Relaxed structures from a DFT study of Mg on Al's site at the 1/2⟨110⟩ 60° dislocation in Al (Fm-3m)

They can include metastable forms and reference structures, such as a clean host or a free molecule. Learned potentials proposed many of the starting structures, and made any amorphous part.

The defect in the dipole's cell (Al629Mg), relaxed in PBEsol with the first 429 atoms held:
630
Lattice="43.3893 0 -0.7098 1.2841 27.7781 0.7352 0 0 8.5178" pbc="T T T"
Al 25.912 0.876 -0.267
Al 20.826 1.059 -0.305
Al 22.583 3.271 -0.233
Al 24.313 5.518 -0.17
Al 21.109 7.94 -0.125
Al 22.811 10.21 -0.08
Al 24.48 12.485 -0.044
Al 26.127 14.764 -0.018
Al 29.335 19.42 0.063
Al 27.115 21.808 0.186
Al 3.698 10.674 0.251
Al 32.484 21.824 0.323
Al 28.861 24.051 0.342
Al 23.665 24.211 0.286
Al 25.457 26.413 0.371
Al 30.59 26.328 0.469
Al 34.118 24.101 0.629
Al 2.873 1.386 0.794
Al 4.491 3.717 0.83
Al 37.713 21.954 0.808
Al 39.265 24.295 0.781
Al 44.328 24.488 0.819
Al 41.233 19.77 0.943
Al 42.745 22.14 0.854
Al 8.019 1.49 0.991
Al 23.372 0.953 1.127
Al 18.273 1.177 1.109
Al 13.153 1.408 1.09
Al 9.747 3.768 1.118
Al 6.125 5.994 1.135
Al 36.403 19.545 1.119
Al 25.104 3.194 1.203
Al 20.053 3.373 1.179
Al 14.944 3.61 1.175
Al 21.814 5.596 1.242
Al 16.768 5.804 1.251
Al 11.492 6.012 1.274
Al 23.559 7.853 1.292
Al 18.676 8.045 1.302
Al 13.914 8.303 1.338
Al 9.278 8.399 1.398
Al 20.391 10.314 1.353
Al 15.6 10.571 1.396
Al 22.07 12.585 1.393
Al 17.28 12.84 1.433
Al 23.725 14.857 1.426
Al 31.666 19.453 1.421
Al 10.841 10.766 1.463
Al 12.485 13.056 1.479
Al 18.94 15.113 1.468
Al 14.131 15.335 1.505
Al 9.285 15.421 1.545
Al 25.39 17.122 1.455
Al 20.624 17.385 1.509
Al 15.8 17.611 1.541
Al 27.021 19.411 1.516
Al 2.543 26.828 1.519
Al 4.59 8.361 1.597
Al 6.091 10.733 1.584
Al 7.673 13.087 1.55
Al 4.438 15.35 1.617
Al 1.169 17.57 1.647
Al 6.042 17.709 1.586
Al 10.927 17.733 1.557
Al 22.338 19.655 1.564
Al 2.744 19.945 1.594
Al 17.502 19.881 1.586
Al 12.593 20.028 1.586
Al 7.667 20.05 1.58
Al 29.827 21.796 1.633
Al 24.432 21.901 1.617
Al 19.306 22.127 1.638
Al 4.342 22.299 1.57
Al 14.298 22.302 1.631
Al 9.317 22.37 1.6
Al 5.97 24.639 1.578
Al 7.621 26.969 1.622
Al 2.851 12.971 1.67
Al 26.252 24.1 1.717
Al 21.102 24.333 1.704
Al 16.026 24.549 1.694
Al 10.992 24.67 1.651
Al 12.698 26.944 1.728
Al 28.019 26.343 1.823
Al 22.895 26.523 1.777
Al 17.784 26.762 1.766
Al 31.489 24.067 1.857
Al 35.144 21.873 2.079
Al 36.709 24.197 2.152
Al 41.802 24.394 2.223
Al 5.437 1.463 2.298
Al 43.678 19.864 2.326
Al 40.24 22.048 2.268
Al 7.12 3.751 2.441
Al 42.132 17.473 2.403
Al 38.805 19.665 2.425
Al 20.826 1.059 2.534
Al 15.714 1.298 2.523
Al 10.59 1.477 2.476
Al 25.912 0.876 2.572
Al 22.583 3.271 2.606
Al 17.508 3.488 2.596
Al 12.357 3.721 2.583
Al 24.312 5.518 2.669
Al 19.304 5.694 2.663
Al 14.176 5.92 2.684
Al 8.78 6.023 2.666
Al 21.109 7.94 2.714
Al 16.274 8.166 2.736
Al 34.022 19.457 2.706
Al 11.592 8.408 2.785
Al 22.811 10.21 2.76
Al 17.988 10.436 2.791
Al 13.221 10.698 2.846
Al 24.48 12.485 2.796
Al 19.672 12.708 2.832
Al 26.127 14.764 2.822
Al 27.771 17.053 2.838
Al 6.946 8.365 2.88
Al 8.466 10.761 2.934
Al 14.886 12.964 2.875
Al 10.078 13.096 2.929
Al 21.332 14.981 2.868
Al 16.541 15.235 2.907
Al 11.711 15.399 2.942
Al 23.012 17.25 2.905
Al 18.22 17.507 2.947
Al 29.335 19.42 2.902
Al 5.264 13.044 3.023
Al 6.861 15.402 2.995
Al 3.602 17.651 3.031
Al 8.484 17.739 2.988
Al 13.367 17.689 2.969
Al 24.698 19.518 2.963
Al 19.935 19.776 2.998
Al 5.204 20.01 3.003
Al 15.051 19.967 3.008
Al 10.131 20.057 3.002
Al 27.115 21.808 3.026
Al 1.852 22.226 2.984
Al 6.83 22.35 3.002
Al 11.806 22.353 3.037
Al 3.457 24.572 2.968
Al 8.481 24.676 3.034
Al 5.082 26.911 2.983
Al 3.698 10.674 3.091
Al 2.017 15.271 3.087
Al 21.842 22.017 3.05
Al 16.796 22.224 3.058
Al 23.665 24.211 3.125
Al 18.557 24.448 3.121
Al 13.506 24.626 3.097
Al 10.161 26.978 3.105
Al 32.484 21.824 3.162
Al 28.861 24.051 3.181
Al 25.457 26.413 3.21
Al 20.337 26.644 3.191
Al 15.237 26.868 3.173
Al 30.59 26.328 3.308
Al 34.118 24.101 3.468
Al 2.873 1.386 3.633
Al 37.713 21.954 3.647
Al 39.265 24.295 3.62
Al 4.491 3.717 3.669
Al 42.745 22.14 3.694
Al 44.328 24.488 3.658
Al 8.019 1.49 3.83
Al 41.233 19.77 3.782
Al 18.273 1.177 3.948
Al 13.153 1.408 3.929
Al 23.372 0.953 3.966
Al 25.104 3.194 4.042
Al 20.053 3.373 4.018
Al 14.944 3.61 4.014
Al 9.747 3.768 3.958
Al 6.125 5.994 3.974
Al 36.403 19.545 3.958
Al 21.814 5.596 4.082
Al 16.768 5.804 4.09
Al 11.492 6.012 4.114
Al 23.559 7.853 4.131
Al 18.676 8.045 4.142
Al 13.914 8.303 4.177
Al 9.278 8.399 4.238
Al 20.391 10.314 4.192
Al 15.6 10.571 4.235
Al 22.07 12.585 4.233
Al 10.841 10.766 4.302
Al 17.28 12.84 4.272
Al 12.485 13.056 4.318
Al 23.725 14.857 4.265
Al 18.94 15.113 4.308
Al 14.131 15.335 4.344
Al 25.39 17.122 4.294
Al 20.624 17.385 4.349
Al 31.666 19.453 4.26
Al 4.59 8.361 4.436
Al 6.091 10.733 4.423
Al 7.673 13.087 4.389
Al 9.285 15.421 4.384
Al 15.8 17.611 4.38
Al 6.042 17.709 4.425
Al 10.927 17.733 4.397
Al 27.021 19.411 4.355
Al 22.338 19.655 4.403
Al 2.744 19.945 4.433
Al 17.502 19.881 4.426
Al 12.593 20.028 4.425
Al 7.667 20.05 4.419
Al 4.342 22.299 4.409
Al 9.317 22.37 4.44
Al 5.97 24.639 4.417
Al 2.543 26.828 4.358
Al 2.851 12.971 4.509
Al 4.438 15.35 4.456
Al 1.169 17.57 4.487
Al 29.827 21.796 4.472
Al 24.432 21.901 4.456
Al 19.306 22.127 4.477
Al 14.298 22.302 4.47
Al 21.102 24.333 4.543
Al 16.026 24.549 4.533
Al 10.992 24.67 4.49
Al 7.621 26.969 4.461
Al 26.252 24.1 4.556
Al 22.895 26.523 4.617
Al 17.784 26.762 4.605
Al 12.698 26.944 4.567
Al 31.489 24.067 4.696
Al 28.019 26.343 4.662
Al 35.144 21.873 4.918
Al 36.709 24.197 4.991
Al 5.437 1.463 5.137
Al 40.24 22.048 5.107
Al 41.802 24.394 5.062
Al 42.132 17.473 5.243
Al 43.678 19.864 5.165
Al 10.59 1.477 5.316
Al 7.12 3.751 5.281
Al 38.805 19.665 5.265
Al 25.912 0.876 5.411
Al 20.826 1.059 5.374
Al 15.714 1.298 5.362
Al 22.583 3.271 5.445
Al 17.508 3.488 5.436
Al 12.357 3.721 5.422
Al 24.312 5.518 5.508
Al 19.304 5.694 5.502
Al 14.176 5.92 5.523
Al 8.78 6.023 5.506
Al 34.022 19.457 5.545
Al 21.109 7.94 5.553
Al 16.274 8.166 5.576
Al 11.592 8.408 5.624
Al 22.811 10.21 5.599
Al 17.988 10.436 5.63
Al 24.48 12.485 5.635
Al 6.946 8.365 5.72
Al 13.221 10.698 5.685
Al 19.672 12.708 5.671
Al 14.886 12.964 5.714
Al 26.127 14.764 5.661
Al 21.332 14.981 5.707
Al 16.541 15.235 5.746
Al 27.771 17.053 5.677
Al 23.012 17.25 5.744
Al 29.335 19.42 5.742
Al 8.466 10.761 5.773
Al 10.078 13.096 5.768
Al 6.861 15.402 5.835
Al 11.711 15.399 5.781
Al 18.22 17.507 5.787
Al 8.484 17.739 5.827
Al 13.367 17.689 5.809
Al 24.698 19.518 5.802
Al 19.935 19.776 5.837
Al 5.204 20.01 5.842
Al 15.051 19.967 5.847
Al 10.131 20.057 5.841
Al 1.852 22.226 5.823
Al 6.83 22.35 5.841
Al 3.457 24.572 5.807
Al 5.082 26.911 5.823
Al 3.698 10.674 5.93
Al 5.264 13.044 5.863
Al 2.017 15.271 5.926
Al 3.602 17.651 5.871
Al 27.115 21.808 5.865
Al 21.842 22.017 5.889
Al 16.796 22.224 5.897
Al 11.806 22.353 5.877
Al 13.506 24.626 5.936
Al 8.481 24.676 5.873
Al 10.161 26.978 5.945
Al 32.484 21.824 6.002
Al 28.861 24.051 6.02
Al 23.665 24.211 5.965
Al 18.557 24.448 5.96
Al 25.457 26.413 6.049
Al 20.337 26.644 6.031
Al 15.237 26.868 6.012
Al 30.59 26.328 6.147
Al 34.118 24.101 6.307
Al 2.873 1.386 6.472
Al 4.491 3.717 6.508
Al 37.713 21.954 6.486
Al 42.745 22.14 6.533
Al 39.265 24.295 6.459
Al 44.328 24.488 6.497
Al 41.233 19.77 6.622
Al 8.019 1.49 6.669
Al 23.372 0.953 6.806
Al 18.273 1.177 6.787
Al 13.153 1.408 6.769
Al 9.747 3.768 6.797
Al 6.125 5.994 6.814
Al 36.403 19.545 6.797
Al 25.104 3.194 6.882
Al 20.053 3.373 6.858
Al 14.944 3.61 6.853
Al 21.814 5.596 6.921
Al 16.768 5.804 6.929
Al 11.493 6.012 6.953
Al 23.559 7.853 6.971
Al 18.676 8.045 6.981
Al 13.914 8.303 7.016
Al 20.391 10.314 7.032
Al 9.278 8.399 7.077
Al 15.6 10.571 7.074
Al 10.841 10.766 7.142
Al 22.07 12.585 7.072
Al 17.28 12.84 7.112
Al 23.725 14.857 7.105
Al 18.94 15.113 7.147
Al 25.39 17.122 7.134
Al 31.666 19.453 7.1
Al 7.673 13.087 7.228
Al 12.485 13.056 7.157
Al 14.131 15.335 7.183
Al 9.285 15.421 7.223
Al 20.624 17.385 7.188
Al 15.8 17.611 7.219
Al 10.927 17.733 7.236
Al 27.021 19.411 7.194
Al 22.338 19.655 7.243
Al 4.342 22.299 7.248
Al 2.543 26.828 7.197
Al 4.59 8.361 7.275
Al 6.091 10.733 7.262
Al 2.851 12.971 7.348
Al 4.438 15.35 7.295
Al 1.169 17.57 7.326
Al 6.042 17.709 7.265
Al 2.744 19.945 7.273
Al 17.502 19.881 7.265
Al 12.593 20.028 7.264
Al 7.667 20.05 7.258
Al 29.827 21.796 7.312
Al 24.432 21.901 7.295
Al 19.306 22.127 7.316
Al 14.298 22.302 7.31
Al 9.317 22.37 7.279
Al 5.97 24.639 7.256
Al 10.992 24.67 7.33
Al 7.621 26.969 7.301
Al 26.252 24.1 7.396
Al 21.102 24.333 7.382
Al 16.026 24.549 7.372
Al 17.784 26.762 7.445
Al 12.698 26.944 7.406
Al 31.489 24.067 7.536
Al 28.019 26.343 7.502
Al 22.895 26.523 7.456
Al 35.144 21.873 7.758
Al 36.709 24.197 7.831
Al 40.24 22.048 7.947
Al 41.802 24.394 7.901
Al 5.437 1.463 7.977
Al 43.678 19.864 8.005
Al 7.12 3.751 8.12
Al 42.132 17.473 8.082
Al 38.805 19.665 8.104
Al 15.714 1.298 8.202
Al 10.59 1.477 8.155
Al 17.508 3.488 8.275
Al 12.357 3.721 8.262
Al 19.304 5.694 8.341
Al 8.78 6.023 8.345
Al 14.176 5.92 8.362
Al 16.274 8.166 8.415
Al 34.022 19.457 8.385
Al 11.592 8.408 8.464
Al 17.988 10.436 8.47
Al 13.221 10.698 8.524
Al 19.672 12.708 8.511
Al 21.332 14.981 8.546
Al 27.771 17.053 8.516
Al 6.946 8.365 8.559
Al 8.466 10.761 8.613
Al 14.886 12.964 8.553
Al 10.078 13.096 8.607
Al 16.541 15.235 8.586
Al 11.711 15.399 8.621
Al 23.012 17.25 8.583
Al 18.22 17.507 8.626
Al 13.367 17.689 8.648
Al 24.698 19.518 8.641
Al 3.457 24.572 8.647
Al 5.264 13.044 8.702
Al 6.861 15.402 8.674
Al 3.602 17.651 8.71
Al 8.484 17.739 8.667
Al 19.935 19.776 8.677
Al 5.204 20.01 8.681
Al 15.051 19.967 8.687
Al 10.131 20.057 8.68
Al 21.842 22.017 8.728
Al 1.852 22.226 8.663
Al 16.796 22.224 8.737
Al 6.83 22.35 8.681
Al 11.806 22.353 8.716
Al 8.481 24.676 8.713
Al 5.082 26.911 8.662
Al 2.017 15.271 8.766
Al 18.557 24.448 8.8
Al 13.506 24.626 8.776
Al 10.161 26.978 8.784
Al 20.337 26.644 8.87
Al 15.237 26.868 8.852
Al 42.29 10.453 -0.292
Al 39.012 12.651 -0.263
Al 30.988 0.847 -0.162
Al 27.615 3.149 -0.19
Al 40.783 8.046 -0.188
Al 37.445 10.25 -0.189
Al 34.168 12.483 -0.151
Al 36.07 0.985 -0.058
Al 32.637 3.174 -0.117
Al 37.679 3.318 -0.065
Al 29.286 5.448 -0.139
Al 34.266 5.514 -0.108
Al 39.268 5.669 -0.1
Al 26.014 7.793 -0.125
Al 30.929 7.77 -0.115
Al 35.866 7.872 -0.109
Al 27.679 10.088 -0.096
Al 32.557 10.117 -0.121
Al 29.322 12.4 -0.083
Al 30.937 14.736 -0.087
Al 41.159 1.183 -0.003
Al 42.74 3.52 -0.03
Al 2.213 8.272 0.343
Al 0.903 5.862 0.652
Al 35.737 26.43 0.667
Al 40.848 26.627 0.754
Al 42.992 15.172 1.014
Al 39.718 17.366 1.043
Al 41.423 12.759 1.094
Al 38.171 14.952 1.141
Al 28.448 0.841 1.194
Al 43.205 8.152 1.166
Al 39.873 10.349 1.185
Al 36.595 12.554 1.213
Al 34.913 17.147 1.211
Al 33.527 0.903 1.316
Al 30.126 3.141 1.266
Al 35.151 3.239 1.332
Al 26.801 5.466 1.263
Al 31.775 5.464 1.298
Al 36.763 5.581 1.316
Al 41.77 5.767 1.322
Al 28.47 7.763 1.299
Al 33.395 7.807 1.298
Al 38.333 7.954 1.264
Al 25.242 10.132 1.331
Al 30.118 10.083 1.313
Al 35.005 10.179 1.27
Al 31.746 12.424 1.307
Al 33.345 14.784 1.28
Al 38.615 1.078 1.392
Al 40.204 3.417 1.368
Al 26.899 12.422 1.359
Al 28.532 14.724 1.373
Al 30.144 17.06 1.368
Al 1.302 10.57 1.762
Al 33.173 26.355 2.002
Al 1.904 3.62 2.147
Al 38.296 26.526 2.141
Al 0.317 1.287 2.159
Al 3.468 5.944 2.218
Al 43.393 26.729 2.199
Al 43.831 12.87 2.448
Al 42.289 10.454 2.546
Al 40.581 15.064 2.495
Al 37.313 17.25 2.538
Al 27.616 3.148 2.649
Al 40.78 8.047 2.645
Al 37.447 10.253 2.649
Al 39.012 12.653 2.575
Al 35.759 14.854 2.631
Al 30.988 0.848 2.677
Al 32.637 3.175 2.721
Al 29.287 5.448 2.699
Al 34.267 5.515 2.731
Al 39.268 5.669 2.733
Al 26.014 7.793 2.715
Al 30.928 7.77 2.717
Al 35.867 7.873 2.682
Al 27.679 10.088 2.743
Al 32.558 10.118 2.712
Al 34.169 12.482 2.682
Al 32.519 17.089 2.719
Al 36.069 0.984 2.781
Al 41.159 1.183 2.837
Al 37.679 3.316 2.768
Al 42.74 3.52 2.809
Al 29.322 12.401 2.757
Al 30.937 14.736 2.752
Al 2.213 8.272 3.183
Al 0.902 5.863 3.491
Al 35.737 26.43 3.506
Al 40.847 26.627 3.593
Al 41.424 12.76 3.934
Al 42.992 15.173 3.853
Al 39.718 17.367 3.883
Al 28.447 0.84 4.033
Al 43.202 8.152 4.004
Al 39.878 10.35 4.022
Al 36.595 12.559 4.05
Al 38.172 14.954 3.981
Al 30.124 3.139 4.105
Al 26.801 5.466 4.102
Al 31.769 5.462 4.135
Al 36.773 5.561 4.141
Al 28.473 7.764 4.139
Al 33.374 7.808 4.122
Al 38.35 7.953 4.09
Al 34.999 10.196 4.095
Al 31.744 12.422 4.146
Al 33.346 14.781 4.118
Al 34.913 17.146 4.051
Al 33.526 0.901 4.156
Al 38.614 1.08 4.231
Al 35.151 3.233 4.169
Al 40.207 3.418 4.207
Al 41.77 5.765 4.161
Al 25.242 10.132 4.171
Al 30.12 10.084 4.153
Al 26.898 12.422 4.198
Al 28.532 14.725 4.212
Al 30.145 17.059 4.207
Al 1.301 10.57 4.602
Al 33.173 26.353 4.84
Al 0.318 1.286 4.998
Al 1.904 3.62 4.987
Al 38.296 26.527 4.98
Al 43.392 26.73 5.038
Al 3.467 5.945 5.056
Al 43.831 12.87 5.288
Al 40.582 15.064 5.334
Al 42.289 10.454 5.386
Al 39.014 12.656 5.415
Al 37.313 17.25 5.378
Al 30.986 0.846 5.516
Al 27.616 3.149 5.488
Al 29.288 5.448 5.539
Mg 35.865 7.872 5.546
Al 40.782 8.046 5.485
Al 37.459 10.276 5.488
Al 34.168 12.482 5.524
Al 35.76 14.853 5.471
Al 36.069 0.984 5.621
Al 32.632 3.17 5.561
Al 37.68 3.317 5.612
Al 42.741 3.519 5.648
Al 34.247 5.491 5.57
Al 39.264 5.672 5.574
Al 26.014 7.793 5.554
Al 30.929 7.771 5.561
Al 27.68 10.088 5.583
Al 32.565 10.113 5.555
Al 29.322 12.401 5.596
Al 30.937 14.735 5.591
Al 32.52 17.089 5.558
Al 41.159 1.184 5.676
Al 2.212 8.272 6.022
Al 0.901 5.863 6.33
Al 35.736 26.43 6.345
Al 40.847 26.628 6.432
Al 42.993 15.172 6.693
Al 39.717 17.367 6.722
Al 43.202 8.152 6.844
Al 41.424 12.759 6.773
Al 38.171 14.954 6.82
Al 28.447 0.84 6.873
Al 30.124 3.14 6.944
Al 26.802 5.467 6.941
Al 39.878 10.35 6.866
Al 36.594 12.559 6.894
Al 34.913 17.147 6.891
Al 33.526 0.902 6.994
Al 35.152 3.235 7.012
Al 40.206 3.418 7.047
Al 31.768 5.463 6.979
Al 36.773 5.566 7.008
Al 41.769 5.765 7
Al 28.473 7.764 6.978
Al 33.377 7.808 6.991
Al 38.356 7.953 6.957
Al 25.243 10.132 7.01
Al 30.12 10.084 6.992
Al 34.996 10.199 6.963
Al 26.899 12.422 7.037
Al 31.745 12.423 6.985
Al 33.346 14.782 6.958
Al 30.145 17.059 7.046
Al 38.614 1.08 7.072
Al 28.532 14.725 7.052
Al 1.301 10.57 7.441
Al 33.172 26.353 7.68
Al 0.318 1.287 7.838
Al 1.904 3.619 7.826
Al 38.297 26.527 7.819
Al 3.467 5.944 7.896
Al 43.391 26.73 7.877
Al 43.831 12.87 8.127
Al 40.581 15.063 8.173
Al 37.313 17.251 8.217
Al 35.759 14.855 8.311
Al 32.52 17.089 8.397

The defect in the perfect supercell (Al242Mg), relaxed in PBEsol with the first 39 atoms held:
243
Lattice="22.1298 0 1.4196 12.2943 20.8642 1.4196 0 0 8.5178" pbc="T T T"
Al 7.377 6.955 1.42
Al 9.016 9.273 1.42
Al 8.196 4.637 2.839
Al 9.836 6.955 2.839
Al 6.557 9.273 2.839
Al 11.475 9.273 2.839
Al 18.032 11.591 2.839
Al 22.949 11.591 2.839
Al 19.671 13.91 2.839
Al 21.31 16.228 2.839
Al 7.377 6.955 4.259
Al 9.016 9.273 4.259
Al 20.491 11.591 4.259
Al 25.408 11.591 4.259
Al 22.13 13.91 4.259
Al 8.196 4.637 5.679
Al 9.836 6.955 5.679
Al 6.557 9.273 5.679
Al 11.475 9.273 5.679
Al 18.032 11.591 5.679
Al 22.949 11.591 5.679
Al 19.671 13.91 5.679
Al 21.31 16.228 5.679
Al 7.377 6.955 7.098
Al 9.016 9.273 7.098
Al 20.491 11.591 7.098
Al 25.408 11.591 7.098
Al 22.13 13.91 7.098
Al 8.196 4.637 8.518
Al 9.836 6.955 8.518
Al 6.557 9.273 8.518
Al 11.475 9.273 8.518
Al 18.032 11.591 8.518
Al 22.949 11.591 8.518
Al 19.671 13.91 8.518
Al 21.31 16.228 8.518
Al 20.491 11.591 9.937
Al 25.408 11.591 9.937
Al 22.13 13.91 9.937
Al 0.031 0.002 0.014
Al 2.473 0.002 1.422
Al 7.379 0 1.419
Al 12.288 -0.002 1.42
Al 17.181 -0.002 1.434
Al 4.103 2.321 1.421
Al 9.015 2.32 1.419
Al 13.926 2.321 1.419
Al 18.842 2.344 1.436
Al 5.739 4.638 1.419
Al 10.653 4.638 1.419
Al 15.565 4.642 1.42
Al 12.292 6.956 1.419
Al 17.209 6.961 1.419
Al 13.934 9.273 1.42
Al 10.655 11.589 1.42
Al 15.573 11.591 1.42
Al 12.297 13.904 1.42
Al 13.941 16.224 1.42
Al 0.012 0.003 2.84
Al 4.927 0.002 2.839
Al 9.832 0 2.839
Al 14.74 -0.002 2.841
Al 1.645 2.326 2.84
Al 6.561 2.32 2.839
Al 11.469 2.318 2.839
Al 16.381 2.326 2.844
Al 21.315 2.324 2.841
Al 3.281 4.64 2.84
Al 13.11 4.639 2.839
Al 18.026 4.648 2.842
Al 22.954 4.641 2.841
Al 4.917 6.957 2.84
Al 14.75 6.959 2.84
Al 19.671 6.96 2.84
Al 24.591 6.959 2.839
Al 16.392 9.275 2.84
Al 21.313 9.274 2.839
Al 26.228 9.274 2.839
Al 8.195 11.59 2.84
Al 13.115 11.588 2.84
Al 27.864 11.589 2.839
Al 9.835 13.904 2.84
Al 14.756 13.906 2.839
Al 24.587 13.908 2.839
Al 29.503 13.905 2.839
Al 11.48 16.216 2.843
Al 16.397 16.227 2.839
Al 26.224 16.224 2.839
Al 31.142 16.217 2.842
Al 13.126 18.539 2.844
Al 18.036 18.545 2.839
Al 22.946 18.545 2.839
Al 27.856 18.539 2.842
Al 19.67 0 2.863
Al 32.793 18.519 2.855
Al 2.473 0.002 4.257
Al 7.38 0.001 4.259
Al 12.286 -0.001 4.259
Al 4.104 2.321 4.258
Al 9.015 2.32 4.259
Al 13.925 2.321 4.259
Al 18.85 2.328 4.26
Al 5.739 4.638 4.259
Al 10.652 4.638 4.26
Al 15.566 4.642 4.259
Al 20.494 4.644 4.26
Al 12.294 6.957 4.259
Al 17.208 6.963 4.259
Al 22.134 6.958 4.259
Al 13.933 9.274 4.259
Al 18.851 9.277 4.259
Al 23.772 9.275 4.258
Al 10.656 11.587 4.259
Al 15.574 11.591 4.259
Al 12.299 13.901 4.259
Al 17.213 13.908 4.259
Al 27.045 13.907 4.258
Al 13.94 16.222 4.259
Al 18.855 16.227 4.258
Al 23.767 16.227 4.259
Al 28.682 16.224 4.259
Al 15.582 18.544 4.259
Al 20.491 18.546 4.259
Al 25.402 18.544 4.26
Al 30.321 18.541 4.259
Al 0.031 0.002 5.664
Al 4.925 0.002 5.679
Al 9.833 0.001 5.679
Al 14.739 -0.001 5.677
Al 19.672 0 5.655
Al 1.65 2.326 5.676
Al 6.56 2.32 5.679
Al 11.47 2.32 5.679
Al 16.38 2.325 5.674
Al 21.315 2.323 5.679
Al 3.282 4.641 5.679
Al 13.11 4.638 5.679
Al 18.026 4.648 5.675
Al 22.955 4.641 5.679
Al 4.919 6.958 5.679
Al 14.75 6.958 5.679
Al 19.672 6.96 5.678
Al 24.591 6.958 5.68
Al 16.392 9.276 5.678
Al 21.312 9.274 5.678
Al 26.229 9.275 5.678
Al 8.194 11.591 5.679
Al 13.115 11.589 5.678
Al 27.865 11.59 5.679
Al 9.836 13.904 5.678
Al 14.757 13.905 5.678
Al 24.589 13.908 5.678
Al 29.503 13.906 5.679
Al 11.48 16.216 5.676
Al 16.396 16.225 5.679
Al 26.226 16.224 5.678
Al 31.143 16.22 5.678
Al 13.126 18.539 5.674
Al 18.037 18.547 5.679
Al 22.946 18.545 5.679
Al 27.862 18.538 5.678
Al 32.787 18.536 5.678
Al 29.495 20.861 5.678
Al 2.473 0 7.098
Al 7.379 0 7.098
Al 12.288 0 7.098
Al 17.181 -0.002 7.084
Al 4.104 2.32 7.098
Al 9.015 2.321 7.098
Al 13.926 2.321 7.098
Al 18.843 2.345 7.083
Al 5.74 4.638 7.099
Al 10.653 4.638 7.098
Al 15.565 4.641 7.098
Al 20.495 4.648 7.096
Al 12.292 6.957 7.099
Al 17.209 6.96 7.098
Al 22.134 6.959 7.099
Al 13.933 9.273 7.098
Al 18.851 9.275 7.098
Al 23.772 9.275 7.099
Al 10.655 11.589 7.098
Al 15.573 11.591 7.098
Al 12.297 13.903 7.099
Al 17.215 13.908 7.099
Al 27.046 13.906 7.098
Al 13.941 16.222 7.098
Al 18.854 16.227 7.099
Al 23.767 16.228 7.099
Al 28.682 16.223 7.097
Al 15.581 18.543 7.099
Al 20.491 18.545 7.099
Al 25.403 18.544 7.097
Al 30.322 18.54 7.097
Al 4.924 0.001 8.518
Al 9.833 0 8.518
Al 14.739 0 8.518
Mg 19.671 0 8.518
Al 1.651 2.325 8.522
Al 6.559 2.32 8.518
Al 11.471 2.319 8.518
Al 16.384 2.321 8.518
Al 21.332 2.345 8.518
Al 3.282 4.641 8.519
Al 13.109 4.639 8.518
Al 18.025 4.648 8.518
Al 22.958 4.646 8.519
Al 4.919 6.958 8.518
Al 14.75 6.957 8.518
Al 19.672 6.96 8.518
Al 24.592 6.96 8.519
Al 16.392 9.275 8.518
Al 21.312 9.273 8.518
Al 26.229 9.275 8.519
Al 8.195 11.591 8.518
Al 13.115 11.589 8.518
Al 27.864 11.589 8.518
Al 9.835 13.904 8.518
Al 14.757 13.908 8.518
Al 24.587 13.907 8.517
Al 29.503 13.905 8.517
Al 11.481 16.216 8.518
Al 16.398 16.225 8.518
Al 26.224 16.224 8.517
Al 31.142 16.216 8.514
Al 13.122 18.544 8.518
Al 18.035 18.546 8.518
Al 22.947 18.545 8.517
Al 27.856 18.54 8.514
Al 32.794 18.52 8.502
Al 20.495 4.648 9.941
Al 22.133 6.959 9.939
Al 18.851 9.275 9.937
Al 23.772 9.275 9.938
Al 17.215 13.908 9.937
Al 27.044 13.905 9.937
Al 18.854 16.227 9.937
Al 23.767 16.227 9.937
Al 28.678 16.219 9.937
Al 15.581 18.543 9.937
Al 20.491 18.544 9.937
Al 25.402 18.544 9.937
Al 30.304 18.519 9.937
